Relaxed surfaces of SrMg5 (P63/mmc)

Miller indices refer to the conventional cell with roughly a = 10.4 Å, c = 10.8 Å. A slab's termination, or an adsorbate's site, needn't be the most stable one. Unless it was free, the lattice is the bulk crystal's, which may come from another functional.

A (0001) slab (30 Mg and 6 Sr atoms), relaxed in r2SCAN with the first 15 atoms held:
36
Lattice="10.4431 0 0 -5.2216 9.044 0 0 0 24.3795" pbc="T T F"
Sr 2.944 1.7 11.321
Sr 7.499 1.7 11.321
Mg -1.533 5.144 11.321
Mg 1.533 5.144 11.321
Sr 5.222 5.644 11.321
Mg 0 7.8 11.321
Mg 0 2.973 13.058
Mg -2.647 7.558 13.058
Mg 2.647 7.558 13.058
Mg 0 0 14
Mg 5.222 0 14
Mg 5.222 3.015 14.043
Mg -2.611 4.522 14
Mg 2.611 4.522 14
Mg 0 6.029 13.958
Mg 2.377 1.372 8.09
Mg 8.066 1.372 8.09
Mg 5.222 6.299 8.09
Mg 5.222 3.015 8.473
Mg 5.222 0.052 8.594
Mg 2.655 4.496 8.594
Mg 7.788 4.496 8.594
Mg 0 6.029 8.71
Mg 0 3.026 9.498
Mg -2.601 7.531 9.498
Mg 2.601 7.531 9.498
Mg 0 0 10.07
Mg 2.617 1.511 14.9
Mg 7.826 1.511 14.9
Mg 5.222 6.022 14.9
Sr 0 3.347 16.545
Sr -2.323 7.371 16.545
Sr 2.323 7.371 16.545
Mg 5.222 1.245 16.763
Mg 3.689 3.9 16.763
Mg 6.755 3.9 16.763

A (0001) slab (60 Mg and 12 Sr atoms), relaxed in r2SCAN with the first 36 atoms held:
72
Lattice="10.4431 0 0 0 18.088 0 0 0 26.1163" pbc="T T F"
Sr 2.944 1.7 11.321
Sr 7.499 1.7 11.321
Mg 1.533 5.144 11.321
Mg 8.91 5.144 11.321
Sr 5.222 5.644 11.321
Mg 0 7.8 11.321
Sr 2.277 10.744 11.321
Sr 8.166 10.744 11.321
Mg 3.688 14.188 11.321
Mg 6.755 14.188 11.321
Sr 0 14.688 11.321
Mg 5.222 16.844 11.321
Mg 0 2.973 13.058
Mg 2.647 7.558 13.058
Mg 7.796 7.558 13.058
Mg 5.222 12.017 13.058
Mg 2.575 16.602 13.058
Mg 7.869 16.602 13.058
Mg 0 0 14
Mg 5.222 0 14
Mg 5.222 3.015 14.043
Mg 2.611 4.522 14
Mg 7.832 4.522 14
Mg 0 6.029 13.958
Mg 0 9.044 14
Mg 5.222 9.044 14
Mg 0 12.059 14.043
Mg 2.611 13.566 14
Mg 7.832 13.566 14
Mg 5.222 15.073 13.958
Mg 2.575 1.486 14.943
Mg 7.869 1.486 14.943
Mg 5.222 6.071 14.943
Mg 2.647 10.53 14.943
Mg 7.796 10.53 14.943
Mg 0 15.115 14.943
Mg 2.385 1.35 8.094
Mg 8.058 1.35 8.094
Mg 0 15.36 8.101
Mg 5.222 2.919 8.566
Mg 0 12.122 8.635
Mg 2.573 13.555 8.637
Mg 7.87 13.555 8.637
Mg 5.222 18.067 8.551
Mg 2.665 4.468 8.653
Mg 7.778 4.468 8.653
Mg 0 6.074 8.708
Mg 0 9.146 8.703
Mg 5.222 15.016 8.689
Mg 0 3.015 9.479
Mg 2.626 16.578 9.507
Mg 7.817 16.578 9.507
Mg 2.635 7.535 9.642
Mg 7.808 7.535 9.642
Mg 5.222 12.038 9.619
Mg 0 -0.002 10.101
Mg 5.222 9.037 10.833
Sr 0 3.257 16.55
Sr 2.055 7.18 16.495
Sr 8.388 7.18 16.495
Sr 5.222 12.772 16.542
Sr 2.866 16.456 16.552
Sr 7.577 16.456 16.552
Mg 5.222 1.272 16.782
Mg 3.7 3.955 16.84
Mg 6.743 3.955 16.84
Mg 0 10.244 16.85
Mg 1.55 12.901 16.801
Mg 8.893 12.901 16.801
Mg 3.656 9.94 17.817
Mg 6.787 9.94 17.817
Mg 5.222 7.141 17.87

A (10-11) slab (60 Mg and 12 Sr atoms), relaxed in r2SCAN with the first 26 atoms held:
72
Lattice="10.4431 0 0 5.2216 14.0226 0 0 0 28.7384" pbc="T T F"
Mg 5.222 6.213 11.768
Mg 10.443 6.992 12.371
Sr 7.499 9.141 12.519
Sr 13.387 9.141 12.519
Mg 2.611 5.273 12.947
Mg 7.832 5.273 12.947
Mg 5.222 12.284 12.947
Mg 10.443 12.284 12.947
Sr 2.277 1.406 13.376
Sr 8.166 1.406 13.376
Mg 5.222 3.554 13.523
Mg 10.443 4.334 14.127
Mg 10.443 9.647 14.612
Mg 7.869 12.046 14.691
Mg 13.018 12.046 14.691
Mg 8.91 6.919 15.151
Mg 11.976 6.919 15.151
Mg 5.222 10.373 15.279
Sr 5.222 6.597 15.533
Mg 5.222 13.529 15.626
Mg 2.647 4.035 15.875
Mg 7.796 4.035 15.875
Mg 5.222 2.357 16.403
Mg 10.443 2.357 16.403
Mg 7.832 9.368 16.403
Mg 13.054 9.368 16.403
Mg 10.443 1.644 7.891
Mg 2.399 3.912 8.009
Mg 8.044 3.912 8.009
Mg 6.774 12.703 8.196
Mg 14.113 12.703 8.196
Mg 5.222 2.363 8.303
Mg 5.222 5.376 8.567
Sr 10.443 12.58 8.556
Mg 7.854 9.905 9.116
Mg 13.032 9.905 9.116
Mg 2.662 1.158 9.458
Mg 7.781 1.158 9.458
Mg 5.222 8.227 9.52
Mg 2.505 6.632 9.948
Mg 7.939 6.632 9.948
Mg 5.222 11.054 10.235
Mg 10.443 0.123 10.588
Sr 10.443 3.852 10.59
Mg 3.701 3.678 10.739
Mg 6.742 3.678 10.739
Mg 10.443 9.715 10.773
Mg 5.222 0.922 11.25
Mg 7.937 12.481 11.167
Mg 12.949 12.481 11.167
Mg 2.649 0.717 16.966
Mg 7.794 0.717 16.966
Mg 10.443 5.201 17.218
Sr 10.443 12.152 17.3
Mg 10.443 8.34 17.541
Mg 6.79 11.841 17.623
Mg 14.096 11.841 17.623
Mg 2.694 6.644 18.105
Mg 7.749 6.644 18.105
Mg 5.222 8.997 18.232
Mg 5.222 4.692 18.416
Mg 10.443 0.378 18.719
Mg 5.222 1.275 19.248
Sr 2.165 3.278 19.468
Sr 8.278 3.278 19.468
Mg 10.443 6.492 19.931
Mg 7.856 13.528 19.896
Mg 13.03 13.528 19.896
Sr 8.248 9.631 20.192
Sr 12.638 9.631 20.192
Mg 5.222 11.712 20.221
Mg 10.443 12.505 20.898

A (10-12) slab (90 Mg and 18 Sr atoms), relaxed in r2SCAN with the first 46 atoms held:
108
Lattice="10.4431 0 0 0 21.0242 0 0 0 28.9655" pbc="T T F"
Mg 1.533 13.985 12.046
Mg 8.91 13.985 12.046
Mg 2.647 16.946 12.31
Mg 7.796 16.946 12.31
Mg 0 8.193 12.363
Mg 5.222 8.193 12.363
Mg 0 18.706 12.363
Mg 5.222 18.706 12.363
Mg 2.647 20.465 12.416
Mg 7.796 20.465 12.416
Mg 1.533 2.402 12.68
Mg 8.91 2.402 12.68
Sr 5.222 1.972 12.935
Mg 0 5.155 13.068
Sr 2.944 11.021 13.801
Sr 7.499 11.021 13.801
Mg 5.222 5.622 13.936
Mg 2.575 7.395 13.931
Mg 7.869 7.395 13.931
Mg 0 16.09 13.863
Mg 0 0.118 14.034
Mg 0 13.002 14.647
Mg 2.611 4.303 14.668
Mg 7.832 4.303 14.668
Mg 2.611 14.815 14.668
Mg 7.832 14.815 14.668
Mg 5.222 16.628 14.689
Mg 5.222 8.488 15.302
Mg 2.647 1.211 15.404
Mg 7.796 1.211 15.404
Mg 0 2.984 15.399
Mg 5.222 13.54 15.473
Sr 2.277 18.609 15.534
Sr 8.166 18.609 15.534
Mg 5.222 3.45 16.268
Sr 0 6.634 16.401
Mg 3.688 6.204 16.656
Mg 6.755 6.204 16.656
Mg 2.575 9.165 16.92
Mg 7.869 9.165 16.92
Mg 0 0.412 16.973
Mg 5.222 0.412 16.973
Mg 0 10.925 16.973
Mg 5.222 10.925 16.973
Mg 2.575 12.684 17.026
Mg 7.869 12.684 17.026
Mg 0 16.177 7.814
Mg 5.222 5.406 7.911
Mg 3.671 10.125 8.006
Mg 6.772 10.125 8.006
Mg 2.381 4.043 8.098
Mg 8.062 4.043 8.098
Mg 2.579 7.205 8.068
Mg 7.864 7.205 8.068
Sr 0 9.862 8.333
Mg 5.222 13.083 8.686
Mg 5.222 2.697 9.101
Sr 2.211 18.851 9.205
Sr 8.232 18.851 9.205
Mg 0 13.492 9.316
Mg 5.222 7.925 9.4
Mg 2.692 15.18 9.368
Mg 7.751 15.18 9.368
Mg 0 6.392 9.599
Mg 5.222 17.018 9.785
Mg 2.643 1.517 9.986
Mg 7.8 1.517 9.986
Mg 2.581 12.07 10.008
Mg 7.862 12.07 10.008
Mg 0 3.343 10.098
Mg 5.222 20.69 10.097
Mg 5.222 10.733 10.746
Mg 0 16.289 10.715
Mg 0 0.305 10.847
Mg 2.515 8.947 10.774
Mg 7.928 8.947 10.774
Sr 3.097 5.291 11.069
Sr 7.346 5.291 11.069
Mg 0 11.241 11.634
Sr 5.222 14.276 11.952
Mg 3.701 15.642 17.282
Mg 6.742 15.642 17.282
Sr 0 15.257 17.424
Mg 5.222 18.382 17.627
Sr 2.339 3.233 18.396
Sr 8.104 3.233 18.396
Mg 0 18.86 18.446
Mg 2.607 20.654 18.429
Mg 7.837 20.654 18.429
Mg 5.222 8.364 18.543
Mg 5.222 13.343 18.861
Mg 5.222 5.366 19.127
Mg 0 8.714 19.165
Mg 2.573 7.056 19.332
Mg 7.87 7.056 19.332
Mg 2.65 17.62 19.292
Mg 7.793 17.62 19.292
Mg 0 5.565 19.904
Mg 2.454 14.568 19.875
Mg 7.989 14.568 19.875
Mg 0 0.981 19.98
Sr 2.756 10.828 19.97
Sr 7.687 10.828 19.97
Mg 5.222 16.197 20.001
Mg 0 16.678 20.622
Sr 5.222 20.03 20.701
Mg 1.52 19.662 21.14
Mg 8.923 19.662 21.14

A (10-10) slab (60 Mg and 12 Sr atoms), relaxed in r2SCAN:
72
Lattice="10.4431 0 0 0 10.7163 0 0 0 33.488" pbc="T T F"
Mg 5.222 5.141 7.834
Mg 0 10.379 8.154
Mg 5.222 8.019 8.872
Mg 2.569 6.344 9.206
Mg 7.874 6.344 9.206
Mg 2.635 9.638 9.251
Mg 7.809 9.638 9.251
Sr 2.941 2.636 9.371
Sr 7.502 2.636 9.371
Mg 0 4.476 10.588
Mg 5.222 10.654 10.586
Mg 0 1.082 10.753
Mg 5.222 5.374 10.753
Sr 0 8.074 11.229
Mg 3.708 8.046 11.629
Mg 6.735 8.046 11.629
Mg 2.635 0.047 12.189
Mg 7.808 0.047 12.189
Mg 2.588 5.379 12.199
Mg 7.855 5.379 12.199
Mg 1.543 2.727 12.861
Mg 8.9 2.727 12.861
Sr 5.222 2.665 13.253
Mg 0 0.072 13.731
Mg 0 5.332 13.736
Mg 5.222 6.28 13.788
Mg 5.222 9.815 13.778
Sr 2.283 8.039 15.055
Sr 8.16 8.039 15.055
Mg 2.651 0.957 15.23
Mg 7.792 0.957 15.23
Mg 2.68 4.448 15.258
Mg 7.763 4.448 15.258
Mg 0 2.716 15.493
Mg 0 0.039 16.749
Mg 5.222 0.18 16.724
Mg 0 5.398 16.739
Mg 5.222 5.538 16.764
Mg 0 8.074 17.995
Mg 2.68 9.806 18.23
Mg 7.763 9.806 18.23
Mg 2.651 6.315 18.258
Mg 7.792 6.315 18.258
Sr 2.283 2.681 18.433
Sr 8.16 2.681 18.433
Mg 5.222 0.922 19.7
Mg 5.222 4.457 19.71
Mg 0 5.43 19.757
Mg 0 10.691 19.752
Sr 5.222 8.023 20.235
Mg 1.543 8.085 20.627
Mg 8.9 8.085 20.627
Mg 2.588 0.021 21.289
Mg 7.855 0.021 21.289
Mg 2.635 5.405 21.299
Mg 7.808 5.405 21.299
Mg 3.708 2.688 21.859
Mg 6.735 2.688 21.859
Sr 0 2.716 22.259
Mg 5.222 0.016 22.735
Mg 0 6.441 22.735
Mg 5.222 5.296 22.902
Mg 0 9.834 22.9
Sr 2.941 7.994 24.117
Sr 7.502 7.994 24.117
Mg 2.635 4.28 24.237
Mg 7.809 4.28 24.237
Mg 2.569 0.986 24.282
Mg 7.874 0.986 24.282
Mg 5.222 2.66 24.616
Mg 0 5.021 25.334
Mg 5.222 10.499 25.654

A (10-13) slab (120 Mg and 24 Sr atoms), relaxed in r2SCAN with the first 54 atoms held:
144
Lattice="10.4431 0 0 5.2216 29.1717 0 0 0 28.1443" pbc="T T F"
Mg 2.611 8.143 11.624
Mg 7.832 8.143 11.624
Mg 5.222 22.728 11.624
Mg 10.443 22.728 11.624
Mg 10.443 19.617 11.84
Mg 5.222 9.929 11.932
Mg 10.443 14.49 11.998
Sr 5.222 28.962 12.043
Mg 5.222 6.756 12.218
Mg 8.91 28.497 12.226
Mg 11.976 28.497 12.226
Mg 5.222 19.94 12.772
Mg 2.575 2.208 12.955
Mg 7.869 2.208 12.955
Mg 7.869 21.692 13.047
Mg 13.018 21.692 13.047
Sr 2.277 11.752 13.079
Sr 8.166 11.752 13.079
Mg 5.222 3.937 13.286
Mg 10.443 3.937 13.286
Mg 7.832 18.523 13.286
Mg 13.054 18.523 13.286
Mg 7.796 15.353 13.524
Mg 13.09 15.353 13.524
Sr 7.499 25.294 13.492
Sr 13.387 25.294 13.492
Mg 2.575 5.665 13.616
Mg 7.869 5.665 13.616
Mg 10.443 17.105 13.8
Mg 3.688 8.548 14.345
Mg 6.755 8.548 14.345
Mg 5.222 1.117 14.353
Sr 10.443 8.083 14.528
Mg 5.222 22.555 14.573
Mg 10.443 27.116 14.639
Mg 5.222 17.428 14.731
Mg 5.222 14.317 14.947
Mg 10.443 14.317 14.947
Mg 7.832 28.903 14.947
Mg 13.054 28.903 14.947
Mg 5.222 11.206 15.162
Mg 10.443 1.518 15.254
Mg 5.222 6.078 15.32
Sr 10.443 20.551 15.365
Mg 3.688 20.085 15.549
Mg 6.755 20.085 15.549
Mg 5.222 27.516 15.54
Mg 10.443 11.529 16.094
Mg 7.869 22.968 16.278
Mg 13.018 22.968 16.278
Sr 2.944 3.34 16.402
Sr 7.499 3.34 16.402
Mg 2.647 13.28 16.369
Mg 7.796 13.28 16.369
Mg 6.74 25.18 7.77
Mg 14.146 25.18 7.77
Mg 5.222 18.094 7.892
Mg 10.443 10.245 7.987
Sr 10.443 24.742 8.144
Mg 7.773 16.571 8.296
Mg 13.114 16.571 8.296
Mg 5.222 2.143 8.354
Mg 10.443 5.226 8.379
Mg 5.222 14.702 8.49
Mg 5.222 22.684 8.567
Mg 10.443 18.153 8.708
Mg 5.222 28.05 8.734
Mg 1.585 7.79 8.764
Mg 8.858 7.79 8.764
Sr 5.222 8.172 8.795
Mg 10.443 15.124 8.854
Mg 10.443 28.396 9.417
Mg 2.54 0.915 9.71
Mg 7.903 0.915 9.71
Mg 2.71 10.745 9.74
Mg 7.733 10.745 9.74
Sr 7.559 20.18 9.765
Sr 13.328 20.18 9.765
Mg 7.865 26.9 9.921
Mg 13.021 26.9 9.921
Mg 10.443 12.322 10.06
Sr 3.05 4.594 10.189
Sr 7.393 4.594 10.189
Mg 2.612 14.049 10.206
Mg 7.831 14.049 10.206
Mg 10.443 2.747 10.27
Mg 7.83 23.761 10.294
Mg 13.056 23.761 10.294
Mg 5.222 25.521 10.569
Mg 10.443 9.493 11.04
Mg 8.896 16.93 11.039
Mg 11.99 16.93 11.039
Sr 5.222 16.622 11.211
Mg 5.222 1.792 11.257
Mg 10.443 6.354 11.326
Mg 5.222 12.902 11.308
Mg 10.443 25.86 11.455
Mg 2.621 10.13 16.634
Mg 7.822 10.13 16.634
Sr 8.317 16.962 16.676
Sr 12.569 16.962 16.676
Mg 5.222 24.706 16.661
Mg 2.59 6.928 16.778
Mg 7.853 6.928 16.778
Mg 10.443 24.784 16.824
Mg 7.853 26.475 16.927
Mg 13.033 26.475 16.927
Mg 5.222 8.683 17.162
Mg 1.502 0.213 17.654
Mg 8.941 0.213 17.654
Mg 5.222 21.895 17.742
Sr 10.443 28.932 17.839
Mg 10.443 14.057 17.919
Mg 5.222 18.749 17.949
Mg 10.443 9.082 17.971
Mg 5.222 15.662 17.968
Mg 10.443 6.014 18.187
Mg 5.222 5.989 18.444
Mg 7.851 20.513 18.37
Mg 13.036 20.513 18.37
Mg 10.443 22.202 18.419
Sr 5.222 12.031 18.638
Mg 10.443 2.892 18.673
Mg 5.222 26.791 18.794
Mg 8.884 11.694 19.022
Mg 12.002 11.694 19.022
Mg 10.443 19.167 19.012
Mg 2.635 14.601 19.341
Mg 7.808 14.601 19.341
Mg 5.222 3.204 19.465
Mg 2.501 4.79 19.489
Mg 7.942 4.79 19.489
Sr 7.695 24.135 19.553
Sr 13.191 24.135 19.553
Mg 10.443 16.321 19.79
Mg 7.606 17.708 19.812
Mg 13.281 17.708 19.812
Mg 2.685 1.722 19.955
Mg 7.758 1.722 19.955
Sr 2.826 8.397 19.95
Sr 7.617 8.397 19.95
Mg 7.808 27.782 20.018
Mg 13.078 27.782 20.018
Mg 10.443 0.283 20.447

A (20-21) slab (90 Mg and 18 Sr atoms), relaxed in r2SCAN with the first 44 atoms held:
108
Lattice="10.4431 0 0 5.2216 23.2627 0 0 0 28.5934" pbc="T T F"
Mg 5.222 3.444 11.924
Mg 5.222 22.699 12.109
Mg 2.611 8.115 12.214
Mg 7.832 8.115 12.214
Mg 5.222 19.747 12.214
Mg 10.443 19.747 12.214
Mg 5.222 16.795 12.318
Mg 10.443 12.786 12.503
Mg 2.647 1.13 12.561
Mg 7.796 1.13 12.561
Mg 5.222 13.677 12.925
Mg 7.869 18.301 13.217
Mg 13.018 18.301 13.217
Mg 5.222 6.645 13.274
Mg 10.443 7.569 13.619
Sr 2.277 4.55 13.772
Sr 8.166 4.55 13.772
Mg 8.91 10.342 13.828
Mg 11.976 10.342 13.828
Mg 5.222 1.421 14.297
Mg 10.443 1.421 14.297
Sr 5.222 10.147 14.289
Mg 7.832 13.052 14.297
Mg 13.054 13.052 14.297
Sr 10.443 15.957 14.304
Mg 3.688 15.762 14.765
Mg 6.755 15.762 14.765
Sr 7.499 21.554 14.821
Sr 13.387 21.554 14.821
Mg 5.222 18.535 14.974
Mg 10.443 19.459 15.319
Mg 2.647 7.803 15.377
Mg 7.796 7.803 15.377
Mg 10.443 12.427 15.669
Mg 2.647 1.711 16.033
Mg 7.796 1.711 16.033
Mg 5.222 13.318 16.09
Mg 10.443 9.309 16.275
Mg 5.222 6.357 16.38
Mg 10.443 6.357 16.38
Mg 7.832 17.989 16.38
Mg 13.054 17.989 16.38
Mg 10.443 3.405 16.485
Mg 10.443 22.659 16.669
Mg 10.445 7.203 7.491
Mg 2.449 5.292 7.928
Mg 7.995 5.292 7.928
Mg 5.223 6.908 8.097
Mg 10.442 3.125 8.447
Mg 5.222 3.911 8.64
Mg 2.461 8.237 9.129
Mg 7.985 8.237 9.13
Mg 10.444 19.768 9.342
Mg 5.222 20.966 9.426
Mg 1.542 0.379 9.575
Mg 8.901 0.379 9.575
Sr 7.336 17.915 9.589
Sr 13.552 17.914 9.59
Mg 2.66 3.092 10.105
Mg 7.783 3.091 10.103
Mg 5.222 14.771 10.079
Sr 5.221 0.248 10.187
Sr 10.444 5.934 10.497
Mg 5.222 8.673 10.612
Mg 3.716 5.843 10.669
Mg 6.728 5.843 10.669
Sr 3.008 11.674 10.708
Sr 7.434 11.674 10.707
Mg 10.444 16.865 10.956
Mg 10.443 9.586 11.054
Mg 7.88 21.157 11.138
Mg 13.007 21.157 11.138
Mg 10.443 2.471 11.488
Mg 7.903 15.132 11.867
Mg 12.983 15.131 11.866
Mg 2.691 10.969 16.712
Mg 7.754 10.968 16.713
Mg 10.443 0.343 17.122
Mg 2.632 4.94 17.325
Mg 7.81 4.939 17.325
Mg 5.223 16.471 17.493
Mg 5.222 9.233 17.605
Mg 10.443 17.464 17.773
Sr 8.24 14.416 17.93
Sr 12.65 14.415 17.931
Mg 8.928 20.215 17.981
Mg 11.958 20.216 17.981
Sr 5.221 20.039 18.22
Sr 5.222 2.616 18.441
Mg 10.442 11.368 18.524
Mg 7.874 22.975 18.465
Mg 13.013 22.975 18.464
Mg 1.544 2.417 19.047
Mg 8.901 2.416 19.047
Sr 2.128 8.193 19.007
Sr 8.316 8.193 19.01
Mg 10.444 5.115 19.257
Mg 5.222 6.399 19.33
Mg 7.805 17.736 19.539
Mg 13.081 17.737 19.54
Mg 10.443 22.215 19.923
Mg 5.222 22.928 20.157
Mg 2.897 4.819 20.351
Mg 7.549 4.821 20.353
Mg 10.445 16.124 20.387
Mg 10.443 19.222 20.605
Mg 7.659 20.811 20.683
Mg 13.227 20.812 20.683

A (0001) slab (60 Mg and 12 Sr atoms), relaxed in r2SCAN:
72
Lattice="10.4431 0 0 0 18.088 0 0 0 26.1163" pbc="T T F"
Mg 3.66 14.202 7.641
Mg 6.783 14.202 7.641
Sr 0 14.549 7.832
Mg 5.222 16.777 7.777
Sr 2.423 10.785 8.014
Sr 8.02 10.785 8.014
Mg 2.741 7.514 9.618
Mg 7.702 7.514 9.618
Mg 5.222 12.151 9.576
Mg 2.51 16.684 9.623
Mg 7.933 16.684 9.623
Mg 0 2.615 9.863
Mg 0 6 10.027
Mg 0 9.006 10.215
Mg 2.535 4.488 10.294
Mg 7.908 4.488 10.294
Mg 5.222 3.005 10.407
Mg 5.222 9.169 10.44
Mg 2.594 13.61 10.406
Mg 7.849 13.61 10.406
Mg 5.222 15.087 10.393
Mg 0 12.041 10.47
Mg 5.222 18.052 10.452
Mg 5.222 6.115 11.232
Mg 2.602 1.474 11.266
Mg 7.841 1.474 11.266
Mg 0 15.168 11.397
Mg 2.705 10.528 11.519
Mg 7.738 10.528 11.519
Mg 0 0.067 12.253
Sr 0 3.588 13.05
Mg 3.697 3.923 12.986
Mg 6.747 3.923 12.986
Sr 2.145 7.264 12.992
Sr 8.299 7.264 12.992
Mg 0 10.283 13.023
Mg 5.222 1.239 13.093
Sr 5.222 12.632 13.067
Mg 1.525 12.967 13.13
Mg 8.918 12.967 13.13
Sr 3.077 16.308 13.124
Sr 7.366 16.308 13.124
Mg 5.222 9.111 13.863
Mg 2.516 1.484 14.597
Mg 7.927 1.484 14.597
Mg 5.222 6.124 14.719
Mg 2.62 10.518 14.85
Mg 7.823 10.518 14.85
Mg 0 15.159 14.885
Mg 5.222 2.997 15.646
Mg 0 0.125 15.677
Mg 2.628 4.566 15.71
Mg 7.815 4.566 15.71
Mg 0 6.043 15.723
Mg 0 9.008 15.665
Mg 0 12.049 15.71
Mg 2.686 13.532 15.822
Mg 7.757 13.532 15.822
Mg 5.222 18.05 15.901
Mg 5.222 15.044 16.089
Mg 5.222 11.659 16.254
Mg 0 3.107 16.541
Mg 2.712 7.64 16.493
Mg 7.731 7.64 16.493
Mg 2.481 16.558 16.498
Mg 7.963 16.558 16.498
Sr 2.799 1.741 18.103
Sr 7.645 1.741 18.103
Sr 5.222 5.505 18.284
Mg 0 7.733 18.339
Mg 1.562 5.158 18.476
Mg 8.881 5.158 18.476
